Relaxed structures: Cm ScAl3N4(010) [wurtzite (11-20)] on P63/mmc CuScO2(10-10)

2 cells of ScAl3N4(010) on 3 of CuScO2(10-10), with [101] along [1-210]; the film is strained by +1.7% and −4.7% in the plane and +1.4% along its normal. The learned potential PET-MAD placed the film on the substrate, for up to three pairs of terminations. DFT then relaxed up to 6 Å on each side of the interface, with the rest of the substrate held and the rest of the film rigid, and the same atoms of each slab alone.

The interface (72 Al, 42 Cu, 96 N, 84 O and 66 Sc atoms), relaxed in r2SCAN+rVV10:
360
Lattice="9.6364 0 0 0 11.3781 0 0 0 51.2" pbc="T T F"
O 1.606 1.024 6.736
O 4.818 1.024 6.736
O 8.031 1.024 6.736
O 1.598 4.655 6.744
O 4.81 4.655 6.744
O 8.022 4.655 6.744
Cu 1.605 2.839 6.776
Cu 4.817 2.839 6.776
Cu 8.029 2.839 6.776
Sc -0.001 0.205 7.61
Sc 3.211 0.205 7.61
Sc 6.424 0.205 7.61
Sc 3.204 5.48 7.612
Sc 6.416 5.48 7.612
Sc 9.628 5.48 7.612
O 1.606 6.707 8.465
O 4.818 6.707 8.465
O 8.03 6.707 8.465
O 1.609 10.358 8.467
O 4.822 10.358 8.467
O 8.034 10.358 8.467
Cu 1.608 8.532 8.607
Cu 4.82 8.532 8.607
Cu 8.032 8.532 8.607
O 0.001 1.018 9.471
O 3.213 1.018 9.471
O 6.426 1.018 9.471
Cu 0 2.844 9.475
Cu 3.212 2.844 9.475
Cu 6.424 2.844 9.475
O 3.21 4.671 9.474
O 6.422 4.671 9.474
O 9.634 4.671 9.474
Sc 1.604 5.744 10.345
Sc 4.816 5.744 10.345
Sc 8.028 5.744 10.345
Sc 1.607 11.324 10.344
Sc 4.819 11.324 10.344
Sc 8.031 11.324 10.344
Cu 0 8.534 11.25
Cu 3.212 8.534 11.25
Cu 6.425 8.534 11.25
O 3.211 6.718 11.28
O 6.423 6.718 11.28
O 9.635 6.718 11.28
O 0.001 10.351 11.28
O 3.213 10.351 11.28
O 6.425 10.351 11.28
O 1.606 1.02 12.182
O 4.818 1.02 12.182
O 8.03 1.02 12.182
Cu 1.606 2.845 12.182
Cu 4.818 2.845 12.182
Cu 8.03 2.845 12.182
O 1.606 4.669 12.182
O 4.818 4.669 12.182
O 8.03 4.669 12.182
Sc 0 0 13.11
Sc 3.212 0 13.11
Sc 6.424 0 13.11
Sc 0 5.689 13.11
Sc 3.212 5.689 13.11
Sc 6.424 5.689 13.11
O 1.606 6.709 14.037
O 4.818 6.709 14.037
O 8.03 6.709 14.037
Cu 1.606 8.534 14.037
Cu 4.818 8.534 14.037
Cu 8.03 8.534 14.037
O 1.606 10.358 14.037
O 4.818 10.358 14.037
O 8.03 10.358 14.037
O 0 1.02 14.964
O 3.212 1.02 14.964
O 6.424 1.02 14.964
Cu 0 2.845 14.964
Cu 3.212 2.845 14.964
Cu 6.424 2.845 14.964
O 0 4.669 14.964
O 3.212 4.669 14.964
O 6.424 4.669 14.964
Sc 1.606 0 15.891
Sc 4.818 0 15.891
Sc 8.03 0 15.891
Sc 1.606 5.689 15.891
Sc 4.818 5.689 15.891
Sc 8.03 5.689 15.891
O 0 6.709 16.819
O 3.212 6.709 16.819
O 6.424 6.709 16.819
Cu 0 8.534 16.819
Cu 3.212 8.534 16.819
Cu 6.424 8.534 16.819
O 0 10.358 16.819
O 3.212 10.358 16.819
O 6.424 10.358 16.819
O 1.606 1.02 17.746
O 4.818 1.02 17.746
O 8.03 1.02 17.746
Cu 1.606 2.845 17.746
Cu 4.818 2.845 17.746
Cu 8.03 2.845 17.746
O 1.606 4.669 17.746
O 4.818 4.669 17.746
O 8.03 4.669 17.746
Sc 0 0 18.673
Sc 3.212 0 18.673
Sc 6.424 0 18.673
Sc 0 5.689 18.673
Sc 3.212 5.689 18.673
Sc 6.424 5.689 18.673
O 1.606 6.709 19.6
O 4.818 6.709 19.6
O 8.03 6.709 19.6
Cu 1.606 8.534 19.6
Cu 4.818 8.534 19.6
Cu 8.03 8.534 19.6
O 1.606 10.358 19.6
O 4.818 10.358 19.6
O 8.03 10.358 19.6
O 3.241 1.007 20.531
O 9.6 1.014 20.513
Cu 3.22 2.828 20.521
O 3.228 4.643 20.489
O 6.456 4.635 20.495
O 0.016 4.666 20.507
O 6.351 0.968 20.586
Cu 6.413 2.804 20.588
Cu 9.629 2.841 20.551
Sc 4.882 5.619 21.4
Sc 1.587 5.66 21.438
Sc 4.75 11.247 21.385
Sc 1.563 0.047 21.457
Sc 8.078 5.764 21.486
Sc 8.002 11.369 21.545
Cu 3.289 8.502 22.073
O 3.251 6.713 22.213
O 3.129 10.283 22.253
O 6.451 6.702 22.369
O -0.001 10.358 22.413
O 0.058 6.678 22.465
Cu 0.016 8.507 22.527
Cu 6.261 8.531 22.458
O 6.233 10.382 22.582
Cu 1.734 2.915 23.017
Cu 8.062 2.846 23.082
O 8.04 4.624 23.14
O 1.815 1.112 23.203
O 8.222 1.085 23.161
O 1.786 4.702 23.279
O 4.759 4.703 23.26
Cu 5.045 2.942 23.464
Cu 2.009 9.66 23.852
Sc 3.284 6 24.079
Sc 6.45 5.519 24.239
Sc 9.591 0.062 24.326
Sc 0.172 5.448 24.426
O 5.183 1.437 24.452
Cu 4.099 8.677 24.457
Sc 5.979 10.978 24.552
O 5.04 6.994 24.687
Sc 3.024 1.139 24.863
O 3.871 10.666 25.015
O 1.697 6.669 25.156
Cu 9.058 8.583 25.195
O 7.86 10.921 25.217
O 8.024 5.653 25.429
N 0.993 9.644 25.459
O 1.104 1.021 25.709
Sc 6.046 2.463 26.236
N 0.584 4.245 26.202
Al 1.667 8.073 26.299
Sc 5.828 7.933 26.37
N 3.116 2.584 26.548
N 5.58 4.508 26.476
Al 1.173 2.56 26.624
Al 8.389 4.369 26.631
N 7.861 8.264 26.637
N 7.932 2.61 26.728
N 3.456 8.323 26.695
Al 3.929 10.076 26.735
N 5.785 10.133 26.727
Al 7.661 10.068 26.731
Al 3.844 4.224 26.912
Sc 1.075 11.069 27.645
Sc 1.109 5.392 27.873
N 5.437 1.522 27.968
N 0.849 7.467 27.969
Al 3.582 1.574 28.12
Al 6.186 5.376 28.118
N 5.538 7.073 28.133
Al 8.566 7.36 28.079
N 3.155 11.108 28.064
N 0.777 1.684 28.241
Al 8.518 1.683 28.195
N 3.182 5.379 28.157
N 8.108 5.443 28.192
Al 3.686 7.231 28.184
N 8.017 11.175 28.189
Al 6.06 11.218 28.263
N 0.762 10.09 29.485
Sc 5.968 2.584 29.646
N 0.749 4.366 29.628
Al 1.317 8.32 29.619
N 3.254 2.61 29.731
Al 8.518 4.436 29.749
N 5.596 4.599 29.743
N 3.254 8.295 29.735
Sc 6.003 8.294 29.665
N 8.083 8.284 29.707
Al 8.542 10.136 29.695
Al 3.643 10.212 29.737
Al 1.314 2.608 29.759
N 8.033 2.591 29.794
Al 3.698 4.52 29.794
N 5.539 10.329 29.783
Sc 1.131 11.111 31.241
N 5.527 1.522 31.305
Al 3.659 1.607 31.346
Sc 1.146 5.46 31.288
Al 6.157 5.48 31.321
N 8.102 5.484 31.331
N 5.54 7.217 31.302
Al 3.665 7.319 31.342
Al 8.563 7.404 31.321
N 0.82 7.515 31.287
N 3.195 11.128 31.34
N 8.105 11.149 31.31
Al 6.15 11.169 31.34
Al 8.557 1.694 31.356
N 0.814 1.777 31.363
N 3.221 5.453 31.355
Al 1.317 2.649 32.94
N 3.26 2.646 32.941
Sc 5.999 2.604 32.94
N 8.075 2.597 32.939
N 0.698 4.378 32.94
Al 8.476 4.479 32.941
Al 3.746 4.553 32.939
N 5.651 4.641 32.94
Al 1.317 8.338 32.94
N 3.26 8.335 32.941
Sc 5.999 8.293 32.94
N 8.075 8.287 32.939
N 0.698 10.067 32.94
Al 3.746 10.242 32.939
Al 8.476 10.168 32.941
N 5.651 10.33 32.94
N 5.516 1.533 34.563
Al 3.658 1.634 34.563
Al 8.565 1.709 34.562
N 0.833 1.797 34.563
Sc 1.181 5.449 34.563
N 3.257 5.442 34.562
Al 6.136 5.493 34.563
N 8.078 5.491 34.563
N 5.516 7.222 34.563
Al 3.658 7.323 34.563
Al 8.565 7.398 34.562
N 0.833 7.486 34.563
Sc 1.181 11.137 34.563
N 3.257 11.131 34.562
Al 6.136 11.182 34.563
N 8.078 11.18 34.563
Al 1.317 2.649 36.186
N 3.26 2.646 36.186
Sc 5.999 2.604 36.186
N 8.075 2.597 36.185
N 0.698 4.378 36.186
Al 8.476 4.479 36.186
Al 3.746 4.553 36.185
N 5.651 4.641 36.186
Al 1.317 8.338 36.186
N 3.26 8.335 36.186
Sc 5.999 8.293 36.186
N 8.075 8.287 36.185
N 0.698 10.067 36.186
Al 3.746 10.242 36.185
Al 8.476 10.168 36.186
N 5.651 10.33 36.186
N 5.516 1.533 37.809
Al 3.658 1.634 37.809
Al 8.565 1.709 37.808
N 0.833 1.797 37.809
Sc 1.181 5.449 37.808
N 3.257 5.442 37.808
Al 6.136 5.493 37.808
N 8.078 5.491 37.809
N 5.516 7.222 37.809
Al 3.658 7.323 37.809
Al 8.565 7.398 37.808
N 0.833 7.486 37.809
Sc 1.181 11.137 37.808
N 3.257 11.131 37.808
Al 6.136 11.182 37.808
N 8.078 11.18 37.809
Al 1.317 2.649 39.431
N 3.26 2.646 39.432
Sc 5.999 2.604 39.431
N 8.075 2.597 39.431
N 0.698 4.378 39.431
Al 8.476 4.479 39.432
Al 3.746 4.553 39.431
N 5.651 4.641 39.431
Al 1.317 8.338 39.431
N 3.26 8.335 39.432
Sc 5.999 8.293 39.431
N 8.075 8.287 39.431
N 0.698 10.067 39.431
Al 3.746 10.242 39.431
Al 8.476 10.168 39.432
N 5.651 10.33 39.431
Al 3.673 1.614 41.016
Al 8.549 1.699 41.001
N 0.816 1.791 41.034
N 3.238 5.433 41.023
Al 6.133 5.489 41.039
N 8.085 5.476 41.044
Al 3.673 7.303 41.016
Al 8.549 7.388 41.001
N 0.816 7.48 41.034
N 3.238 11.122 41.023
Al 6.133 11.178 41.039
N 8.085 11.165 41.044
N 5.543 1.547 41.103
Sc 1.165 5.433 41.091
N 5.543 7.236 41.103
Sc 1.165 11.122 41.091
N 3.273 2.6 42.649
N 8.022 2.607 42.612
N 3.273 8.289 42.649
N 8.022 8.296 42.612
Al 1.338 2.597 42.678
Al 3.675 4.519 42.666
Al 8.494 4.451 42.666
N 5.584 4.652 42.661
Al 1.338 8.286 42.678
Al 8.494 10.14 42.666
Al 3.675 10.208 42.666
N 5.584 10.341 42.661
Sc 5.936 2.618 42.804
N 0.718 4.345 42.769
Sc 5.936 8.307 42.804
N 0.718 10.034 42.769
Al 8.679 1.497 43.911
Al 8.679 7.186 43.911
Al 3.687 1.375 44.048
Al 3.687 7.065 44.048
Al 6.218 5.668 44.06
Al 6.218 11.357 44.06
N 0.811 1.648 44.191
N 3.088 5.382 44.175
N 8.031 5.503 44.164
N 0.811 7.337 44.191
N 3.088 11.071 44.175
N 8.031 11.192 44.164
N 5.44 1.537 44.45
N 5.44 7.226 44.45
Sc 1.138 5.351 44.49
Sc 1.138 11.04 44.49

The strained slab of Cm ScAl3N4(010) [wurtzite (11-20)] alone (72 Al, 96 N and 24 Sc atoms), relaxed in r2SCAN+rVV10:
192
Lattice="9.6364 0 0 0 11.3781 0 0 0 32" pbc="T T F"
Sc 5.959 2.472 6.877
N 0.603 4.36 6.914
Sc 5.959 8.161 6.877
N 0.603 10.049 6.913
N 7.892 2.527 7.225
N 3.188 2.641 7.228
N 5.617 4.451 7.215
N 7.892 8.216 7.225
N 3.188 8.33 7.228
N 5.617 10.14 7.215
Al 1.38 2.798 7.311
Al 8.486 4.211 7.33
Al 1.38 8.487 7.311
Al 8.486 9.9 7.33
Al 3.848 4.315 7.485
Al 3.848 10.004 7.485
N 5.515 1.474 8.595
Sc 1.105 5.452 8.56
N 5.515 7.163 8.595
Sc 1.105 11.141 8.56
Al 3.663 1.585 8.713
Al 8.487 1.657 8.726
N 0.753 1.788 8.726
Al 6.148 5.429 8.706
N 8.077 5.431 8.737
Al 3.663 7.274 8.713
Al 8.487 7.346 8.726
N 0.753 7.477 8.726
Al 6.148 11.118 8.706
N 8.077 11.12 8.737
N 3.182 5.436 8.777
N 3.182 11.125 8.777
Sc 5.964 2.591 10.244
Sc 5.964 8.28 10.244
Al 1.318 2.629 10.339
N 3.266 2.622 10.344
N 0.719 4.372 10.26
Al 1.318 8.318 10.339
N 3.266 8.311 10.344
N 0.719 10.06 10.26
N 8.036 2.575 10.355
Al 8.488 4.433 10.354
Al 3.716 4.544 10.395
N 5.612 4.639 10.356
N 8.036 8.264 10.355
Al 8.488 10.122 10.354
Al 3.716 10.233 10.395
N 5.612 10.328 10.356
N 5.536 1.532 11.918
N 0.807 1.797 11.949
Sc 1.147 5.443 11.918
Al 6.147 5.483 11.946
N 8.091 5.473 11.945
N 5.536 7.221 11.918
N 0.807 7.486 11.949
Sc 1.147 11.132 11.918
Al 6.147 11.172 11.946
N 8.091 11.162 11.945
Al 3.669 1.624 11.958
Al 8.545 1.7 11.953
N 3.222 5.449 11.976
Al 3.669 7.313 11.958
Al 8.545 7.389 11.953
N 3.222 11.138 11.976
Al 1.313 2.643 13.564
N 3.256 2.64 13.564
Sc 5.995 2.598 13.564
N 8.071 2.591 13.563
N 0.694 4.372 13.564
Al 3.742 4.547 13.563
Al 8.472 4.472 13.564
N 5.647 4.635 13.564
Al 1.313 8.332 13.564
N 3.256 8.329 13.564
Sc 5.995 8.287 13.564
N 8.071 8.28 13.563
N 0.694 10.061 13.564
Al 3.742 10.236 13.563
Al 8.472 10.161 13.564
N 5.647 10.324 13.564
N 5.512 1.527 15.187
Al 3.654 1.628 15.187
Al 8.56 1.703 15.186
N 0.829 1.791 15.187
Sc 1.177 5.442 15.187
N 3.253 5.436 15.186
Al 6.131 5.487 15.187
N 8.074 5.485 15.187
N 5.512 7.216 15.187
Al 3.654 7.317 15.187
Al 8.56 7.392 15.186
N 0.829 7.48 15.187
Sc 1.177 11.131 15.187
N 3.253 11.125 15.186
Al 6.131 11.176 15.187
N 8.074 11.174 15.187
Al 1.313 2.643 16.809
N 3.256 2.64 16.81
Sc 5.995 2.598 16.809
N 8.071 2.591 16.809
N 0.694 4.372 16.809
Al 3.742 4.547 16.809
Al 8.472 4.472 16.81
N 5.647 4.635 16.809
Al 1.313 8.332 16.809
N 3.256 8.329 16.81
Sc 5.995 8.287 16.809
N 8.071 8.28 16.809
N 0.694 10.061 16.809
Al 3.742 10.236 16.809
Al 8.472 10.161 16.81
N 5.647 10.324 16.809
N 5.512 1.527 18.432
Al 3.654 1.628 18.433
Al 8.56 1.703 18.431
N 0.829 1.791 18.432
Sc 1.177 5.442 18.432
N 3.253 5.436 18.432
Al 6.131 5.487 18.432
N 8.074 5.485 18.433
N 5.512 7.216 18.432
Al 3.654 7.317 18.433
Al 8.56 7.392 18.431
N 0.829 7.48 18.432
Sc 1.177 11.131 18.432
N 3.253 11.125 18.432
Al 6.131 11.176 18.432
N 8.074 11.174 18.433
Al 1.313 2.643 20.055
N 3.256 2.64 20.056
Sc 5.995 2.598 20.055
N 8.071 2.591 20.054
N 0.694 4.372 20.055
Al 3.742 4.547 20.054
Al 8.472 4.472 20.056
N 5.647 4.635 20.055
Al 1.313 8.332 20.055
N 3.256 8.329 20.056
Sc 5.995 8.287 20.055
N 8.071 8.28 20.054
N 0.694 10.061 20.055
Al 3.742 10.236 20.054
Al 8.472 10.161 20.056
N 5.647 10.324 20.055
Al 3.668 1.608 21.64
Al 8.544 1.693 21.624
N 3.234 5.426 21.647
Al 3.668 7.297 21.64
Al 8.544 7.382 21.624
N 3.234 11.116 21.647
N 5.538 1.541 21.727
N 0.811 1.785 21.657
Sc 1.161 5.427 21.715
Al 6.128 5.483 21.663
N 8.081 5.47 21.668
N 5.538 7.23 21.727
N 0.811 7.474 21.657
Sc 1.161 11.116 21.715
Al 6.128 11.172 21.663
N 8.081 11.159 21.668
N 8.018 2.601 23.235
N 8.018 8.29 23.235
Al 1.334 2.591 23.301
N 3.269 2.594 23.273
Al 8.489 4.445 23.289
Al 3.671 4.513 23.29
N 5.58 4.646 23.284
Al 1.334 8.28 23.301
N 3.269 8.283 23.273
Al 8.489 10.134 23.289
Al 3.671 10.202 23.29
N 5.58 10.335 23.284
Sc 5.931 2.612 23.428
N 0.714 4.339 23.393
Sc 5.931 8.301 23.428
N 0.714 10.028 23.393
Al 8.674 1.491 24.535
Al 8.674 7.18 24.535
Al 3.683 1.369 24.672
Al 6.214 5.662 24.683
Al 3.683 7.059 24.672
Al 6.214 11.351 24.683
N 0.807 1.641 24.815
N 3.084 5.376 24.799
N 8.027 5.497 24.788
N 0.807 7.33 24.815
N 3.084 11.065 24.799
N 8.027 11.186 24.788
N 5.436 1.531 25.073
Sc 1.134 5.345 25.113
N 5.436 7.22 25.073
Sc 1.134 11.034 25.113
